Relaxed point defects in CoCu3Al4 (Im-3m)

Each is one defect in a periodic cell, named by the atoms that it adds and removes. Nearby atoms may have rearranged, and its site needn't be the most stable one. Unless it was free, the lattice is the bulk crystal's, which may come from another functional.

One Co vacancy (Al32Co7Cu24), relaxed in r2SCAN:
63
Lattice="5.8363 5.8363 -5.8363 5.8363 5.8363 5.8363 5.8363 -5.8363 5.8363" pbc="T T T"
Al 4.381 4.381 -4.381
Co 2.918 2.918 -2.918
Cu 5.836 2.935 -2.935
Cu 5.836 5.836 -2.909
Al 1.455 1.455 -1.455
Al 4.384 1.466 -1.466
Al 7.289 1.466 -1.466
Al 4.37 4.37 -1.453
Al 7.303 4.37 -1.453
Al 7.303 7.303 -1.453
Cu 2.928 0 0
Co 5.836 0 0
Cu 8.745 0 0
Cu 2.901 2.901 0
Cu 5.836 2.918 0
Cu 8.771 2.901 0
Co 5.836 5.836 0
Cu 8.754 5.836 0
Cu 8.771 8.771 0
Al 1.455 -1.455 1.455
Al 4.384 -1.466 1.466
Al 7.289 -1.466 1.466
Al 1.455 1.455 1.455
Al 4.384 1.466 1.466
Al 7.289 1.466 1.466
Al 10.217 1.455 1.455
Al 4.37 4.37 1.453
Al 7.303 4.37 1.453
Al 10.206 4.384 1.466
Al 7.303 7.303 1.453
Al 10.206 7.289 1.466
Co 2.918 -2.918 2.918
Cu 5.836 -2.935 2.935
Cu 2.901 0 2.901
Cu 5.836 0 2.918
Cu 8.771 0 2.901
Co 2.918 2.918 2.918
Cu 5.836 2.935 2.935
Co 8.754 2.918 2.918
Cu 11.673 2.901 2.901
Cu 5.836 5.836 2.909
Cu 8.737 5.836 2.935
Cu 11.673 5.836 2.918
Al 4.381 -4.381 4.381
Al 4.37 -1.453 4.37
Al 7.303 -1.453 4.37
Al 4.37 1.453 4.37
Al 7.303 1.453 4.37
Al 10.206 1.466 4.384
Al 4.381 4.381 4.381
Al 7.291 4.381 4.381
Al 10.22 4.37 4.37
Al 13.125 4.37 4.37
Cu 5.836 -2.909 5.836
Co 5.836 0 5.836
Cu 8.754 0 5.836
Cu 5.836 2.909 5.836
Cu 8.737 2.935 5.836
Cu 11.673 2.918 5.836
Al 7.303 -1.453 7.303
Al 7.303 1.453 7.303
Al 10.206 1.466 7.289
Cu 8.771 0 8.771

One Cu vacancy (Al32Co8Cu23), relaxed in r2SCAN:
63
Lattice="5.8363 5.8363 -5.8363 5.8363 5.8363 5.8363 5.8363 -5.8363 5.8363" pbc="T T T"
Co 2.918 2.918 -2.918
Cu 5.836 2.918 -2.918
Cu 5.836 5.835 -2.918
Al 1.463 1.46 -1.454
Al 10.209 1.46 -1.454
Al 7.3 4.382 -1.46
Al 10.209 4.376 -1.454
Cu 2.918 0 0
Cu 8.754 0 0
Co 11.673 0.042 0.042
Cu 2.925 2.918 0.013
Cu 5.836 2.918 -0.016
Cu 8.747 2.918 0.013
Cu 8.754 5.836 0
Co 11.673 5.794 0.042
Cu 8.762 8.754 -0.013
Cu 11.673 8.754 0.016
Al 4.395 1.444 1.444
Al 7.278 1.444 1.444
Al 4.395 4.392 1.444
Al 7.278 4.392 1.444
Al 1.463 -1.454 1.46
Al 10.209 -1.454 1.46
Al 10.234 1.516 1.516
Al 13.111 1.516 1.516
Al 10.234 4.321 1.516
Al 13.111 4.321 1.516
Al 7.3 7.296 1.454
Al 10.209 7.291 1.46
Co 2.918 -2.918 2.918
Cu 5.836 -2.918 2.918
Cu 2.925 0.013 2.918
Cu 5.836 -0.016 2.918
Cu 8.747 0.013 2.918
Co 2.974 2.918 2.918
Cu 5.836 2.918 2.918
Co 8.699 2.918 2.918
Cu 8.747 5.823 2.918
Cu 11.673 5.837 2.918
Al 10.234 1.516 4.321
Al 13.111 1.516 4.321
Al 10.234 4.321 4.321
Al 13.111 4.321 4.321
Al 7.3 -1.46 4.382
Al 10.209 -1.454 4.376
Al 4.395 1.444 4.392
Al 7.278 1.444 4.392
Al 4.395 4.392 4.392
Al 7.278 4.392 4.392
Al 10.209 7.291 4.376
Al 13.136 7.291 4.376
Cu 5.836 -2.918 5.835
Cu 8.754 0 5.836
Co 11.673 0.042 5.794
Cu 8.747 2.918 5.823
Cu 11.673 2.918 5.837
Co 11.673 5.794 5.794
Al 7.3 1.454 7.296
Al 10.209 1.46 7.291
Al 10.209 4.376 7.291
Al 13.136 4.376 7.291
Cu 8.762 -0.013 8.754
Cu 11.673 0.016 8.754

One Al vacancy (Al31Co8Cu24, net moment 0.3 μB), relaxed in r2SCAN:
63
Lattice="5.8363 5.8363 -5.8363 5.8363 5.8363 5.8363 5.8363 -5.8363 5.8363" pbc="T T T"
Cu 5.844 5.837 -2.939
Cu 8.763 5.824 -2.894
Al 7.3 1.478 -1.478
Al 4.391 4.373 -1.472
Al 7.283 4.366 -1.459
Al 1.5 1.361 -1.298
Cu 5.817 2.885 0.024
Cu 8.763 2.922 0.01
Co 5.838 5.837 -0.003
Cu 8.746 5.835 -0.02
Cu 8.737 8.731 -0.015
Cu 11.689 8.774 0.03
Al 1.5 -1.298 1.362
Cu 1.489 1.411 1.412
Al 4.26 1.366 1.366
Al 7.3 -1.478 1.478
Al 7.313 1.458 1.459
Al 10.249 1.45 1.45
Al 13.121 4.335 1.452
Al 4.394 4.39 1.452
Al 7.287 4.377 1.455
Al 10.214 4.38 1.452
Al 7.293 7.292 1.455
Al 10.215 7.292 1.462
Cu 5.817 0.023 2.885
Cu 8.763 0.009 2.923
Co 2.955 2.92 2.92
Cu 5.817 2.876 2.876
Co 8.757 2.949 2.949
Cu 11.65 2.926 2.926
Cu 8.74 5.842 2.926
Cu 11.68 5.819 2.918
Cu 11.697 8.778 2.88
Co 8.744 8.708 2.962
Al 13.121 1.452 4.335
Al 4.391 -1.472 4.373
Al 7.283 -1.459 4.366
Al 4.394 1.452 4.391
Al 7.287 1.455 4.377
Al 10.214 1.452 4.38
Al 4.372 4.355 4.355
Al 7.301 4.408 4.408
Al 10.179 4.442 4.442
Al 13.132 4.37 4.37
Al 10.205 7.251 4.406
Al 16.026 7.305 4.361
Cu 5.844 -2.94 5.838
Cu 8.763 -2.895 5.825
Co 5.838 -0.003 5.838
Cu 8.746 -0.021 5.835
Cu 8.74 2.926 5.842
Cu 11.68 2.918 5.82
Co 11.721 5.833 5.833
Cu 14.587 5.833 5.833
Co 17.388 5.768 5.768
Al 7.293 1.455 7.292
Al 10.215 1.462 7.292
Al 10.205 4.406 7.251
Al 16.026 4.36 7.305
Cu 8.737 -0.015 8.731
Co 8.744 2.961 8.708
Cu 11.689 0.029 8.774
Cu 11.697 2.88 8.778
